Relaxed crystal structures

Ag8As (I4/mmm), relaxed in r2SCAN:
{"group": "I4/mmm", "cell": {"a": 8.725, "c": 4.13}, "sites": [["As", "2a", 0, 0, 0], ["Ag", "8h", 0.3326, 0.3326, 0], ["Ag", "8i", 0.3344, 0, 0]]}

NiAg4Au11 (I4/mmm), relaxed in r2SCAN:
{"group": "I4/mmm", "cell": {"a": 8.257, "c": 7.987}, "sites": [["Ni", "2a", 0, 0, 0], ["Au", "2b", 0, 0, 0.5], ["Au", "4c", 0, 0.5, 0], ["Ag", "8h", 0.252, 0.252, 0], ["Au", "16n", 0, 0.2451, 0.2406]]}

Ag7Au8As (I4/mmm), relaxed in r2SCAN:
{"group": "I4/mmm", "cell": {"a": 8.19, "c": 8.346}, "sites": [["As", "2a", 0, 0, 0], ["Ag", "2b", 0, 0, 0.5], ["Ag", "4c", 0, 0.5, 0], ["Ag", "8h", 0.25, 0.25, 0], ["Au", "16n", 0, 0.2511, 0.252]]}

NiAg6Au17 (P-62m), relaxed in r2SCAN:
{"group": "P-62m", "cell": {"a": 9.979, "c": 4.788}, "sites": [["Ni", "1a", 0, 0, 0], ["Au", "6j", 0.325, 0.1628, 0], ["Ag", "3f", 0.4994, 0, 0], ["Au", "2c", "1/3", "2/3", 0], ["Au", "3g", 0.1615, 0, 0.5], ["Ag", "3g", 0.6645, 0, 0.5], ["Au", "6k", 0.4978, 0.1671, 0.5]]}

Ag2GaTe3 (Imm2), relaxed in r2SCAN:
{"group": "Imm2", "cell": {"a": 13.382, "b": 4.172, "c": 6.592}, "sites": [["Ga", "2a", 0, 0, 0], ["Ag", "4c", 0.3352, 0, 0.0108], ["Te", "2b", 0, 0.5, 0.2497], ["Te", "4c", 0.3368, 0.5, 0.2809]]}

Ag2InTe3 (Imm2), relaxed in r2SCAN:
{"group": "Imm2", "cell": {"a": 13.605, "b": 4.441, "c": 6.543}, "sites": [["In", "2a", 0, 0, 0], ["Ag", "4c", 0.3323, 0, 0.0165], ["Te", "2b", 0, 0.5, 0.2702], ["Te", "4c", 0.329, 0.5, 0.2627]]}

AgTe (F-43m), relaxed in r2SCAN:
{"group": "F-43m", "cell": {"a": 6.279}, "sites": [["Ag", "4a", 0, 0, 0], ["Te", "4c", 0.25, 0.25, 0.25]]}

Ag3Ga2Te5 (Imm2), relaxed in r2SCAN:
{"group": "Imm2", "cell": {"a": 22.027, "b": 4.247, "c": 6.563}, "sites": [["Ag", "2a", 0, 0, 0], ["Ag", "4c", 0.2018, 0, 0.0163], ["Ga", "4c", 0.4015, 0, 0.0064], ["Te", "2b", 0, 0.5, 0.2739], ["Te", "4c", 0.1956, 0.5, 0.2794], ["Te", "4c", 0.3985, 0.5, 0.2512]]}

Ag3CdGa2Te6 (Pm), relaxed in OFR2:
{"group": "Pm", "cell": {"a": 13.252, "b": 4.308, "c": 6.438, "beta": 89.93}, "sites": [["Ag", "1a", 0, 0, 0.005], ["Cd", "1b", 0.1714, 0.5, 0.4847], ["Ga", "1a", 0.3432, 0, -0.0235], ["Ag", "1b", 0.5069, 0.5, 0.4859], ["Ga", "1a", 0.6709, 0, -0.0129], ["Ag", "1b", 0.8315, 0.5, 0.5039], ["Te", "1b", 0.9967, 0.5, 0.2593], ["Te", "1a", 0.176, 0, 0.7633], ["Te", "1b", 0.3437, 0.5, 0.2238], ["Te", "1a", 0.507, 0, 0.7482], ["Te", "1b", 0.6713, 0.5, 0.2305], ["Te", "1a", 0.8319, 0, 0.7567]]}

Ag3CdGa2Te6 (Pm), relaxed in r2SCAN:
{"group": "Pm", "cell": {"a": 13.391, "b": 4.329, "c": 6.531, "beta": 89.93}, "sites": [["Ag", "1a", 0, 0, 0.005], ["Cd", "1b", 0.1736, 0.5, 0.4854], ["Ga", "1a", 0.3449, 0, -0.0239], ["Ag", "1b", 0.5088, 0.5, 0.4845], ["Ga", "1a", 0.6711, 0, -0.0131], ["Ag", "1b", 0.8337, 0.5, 0.5034], ["Te", "1b", 0.9995, 0.5, 0.2612], ["Te", "1a", 0.1791, 0, 0.7639], ["Te", "1b", 0.3452, 0.5, 0.2216], ["Te", "1a", 0.5079, 0, 0.7504], ["Te", "1b", 0.6727, 0.5, 0.2277], ["Te", "1a", 0.8309, 0, 0.7582]]}

NiAg6Au17 (Immm), relaxed in r2SCAN:
{"group": "Immm", "cell": {"a": 5.814, "b": 17.466, "c": 8.111}, "sites": [["Ni", "2a", 0, 0, 0], ["Au", "2b", 0, 0.5, 0.5], ["Ag", "2c", 0.5, 0.5, 0], ["Ag", "2d", 0.5, 0, 0.5], ["Au", "4g", 0, 0.1651, 0], ["Ag", "4g", 0, 0.3355, 0], ["Au", "4h", 0, 0.1644, 0.5], ["Ag", "4h", 0, 0.3318, 0.5], ["Au", "8k", 0.25, 0.25, 0.25], ["Au", "16o", 0.2465, 0.0813, 0.2437]]}
